Relaxed crystal structures

AgSnSe2 (R-3m), relaxed in r2SCAN:
{"group": "R-3m", "cell": {"a": 4.029, "c": 19.675}, "sites": [["Ag", "3a", 0, 0, 0], ["Sn", "3b", 0, 0, 0.5], ["Se", "6c", 0, 0, 0.2519]]}

Ag2SnSbSe4 (R-3m), relaxed in r2SCAN:
{"group": "R-3m", "cell": {"a": 4.068, "c": 39.268}, "sites": [["Sn", "3a", 0, 0, 0], ["Sb", "3b", 0, 0, 0.5], ["Ag", "6c", 0, 0, 0.2516], ["Se", "6c", 0, 0, 0.1239], ["Se", "6c", 0, 0, 0.3759]]}

Ag2RhSnSe4 (P2/m), relaxed in r2SCAN:
{"group": "P2/m", "cell": {"a": 6.631, "b": 3.834, "c": 6.981, "beta": 108.7}, "sites": [["Rh", "1a", 0, 0, 0], ["Sn", "1e", 0.5, 0.5, 0], ["Ag", "1f", 0, 0.5, 0.5], ["Ag", "1g", 0.5, 0, 0.5], ["Se", "2m", 0.2316, 0, 0.7692], ["Se", "2n", 0.781, 0.5, 0.7856]]}

AgPd2SnSe4 (P-3m1), relaxed in r2SCAN:
{"group": "P-3m1", "cell": {"a": 3.91, "c": 12.662}, "sites": [["Sn", "1a", 0, 0, 0], ["Ag", "1b", 0, 0, 0.5], ["Pd", "2c", 0, 0, 0.2655], ["Se", "2d", "1/3", "2/3", 0.1504], ["Se", "2d", "2/3", "1/3", 0.3667]]}

AgPd2SnSe4 (R-3m), relaxed in r2SCAN:
{"group": "R-3m", "cell": {"a": 3.854, "c": 38.209}, "sites": [["Sn", "3a", 0, 0, 0], ["Ag", "3b", 0, 0, 0.5], ["Pd", "6c", 0, 0, 0.2472], ["Se", "6c", 0, 0, 0.1217], ["Se", "6c", 0, 0, 0.3818]]}

Cu2CoSnSe4 (I-42m), relaxed in r2SCAN:
{"group": "I-42m", "cell": {"a": 5.666, "c": 11.282}, "sites": [["Cu", "4d", 0, 0.5, 0.25], ["Co", "2a", 0, 0, 0], ["Sn", "2b", 0, 0, 0.5], ["Se", "8i", 0.2359, 0.2359, 0.1328]]}

Cu2CrSnSe4 (Pm), relaxed in r2SCAN:
{"group": "Pm", "cell": {"a": 6.842, "b": 3.915, "c": 6.75, "beta": 109.67}, "sites": [["Cr", "1a", 0, 0, 0], ["Sn", "1b", 0.4943, 0.5, 0.0289], ["Cu", "1a", 0.8382, 0, 0.5823], ["Cu", "1b", 0.3577, 0.5, 0.6082], ["Se", "1a", 0.2153, 0, 0.7387], ["Se", "1a", 0.764, 0, 0.2211], ["Se", "1b", 0.7475, 0.5, 0.7438], ["Se", "1b", 0.2121, 0.5, 0.2256]]}

Cu2ScSnSe4 (Pm), no spin, relaxed in r2SCAN:
{"group": "Pm", "cell": {"a": 7.038, "b": 3.946, "c": 6.915, "beta": 110.67}, "sites": [["Sc", "1a", 0, 0, 0], ["Sn", "1b", 0.4895, 0.5, 0.0377], ["Cu", "1a", 0.8379, 0, 0.5825], ["Cu", "1b", 0.3651, 0.5, 0.631], ["Se", "1a", 0.2083, 0, 0.7303], ["Se", "1a", 0.7574, 0, 0.2265], ["Se", "1b", 0.7448, 0.5, 0.7393], ["Se", "1b", 0.2283, 0.5, 0.2446]]}

HgRh2SnSe4 (P2/m), relaxed in r2SCAN:
{"group": "P2/m", "cell": {"a": 6.568, "b": 3.787, "c": 7.142, "beta": 107.41}, "sites": [["Sn", "1a", 0, 0, 0], ["Hg", "1e", 0.5, 0.5, 0], ["Rh", "1f", 0, 0.5, 0.5], ["Rh", "1g", 0.5, 0, 0.5], ["Se", "2m", 0.2213, 0, 0.6861], ["Se", "2n", 0.7351, 0.5, 0.6894]]}

CdRh2SnSe4 (P2/m), no spin, relaxed in r2SCAN:
{"group": "P2/m", "cell": {"a": 6.65, "b": 3.823, "c": 6.791, "beta": 108.22}, "sites": [["Sn", "1a", 0, 0, 0], ["Cd", "1e", 0.5, 0.5, 0], ["Rh", "1f", 0, 0.5, 0.5], ["Rh", "1g", 0.5, 0, 0.5], ["Se", "2m", 0.2327, 0, 0.7005], ["Se", "2n", 0.729, 0.5, 0.7019]]}
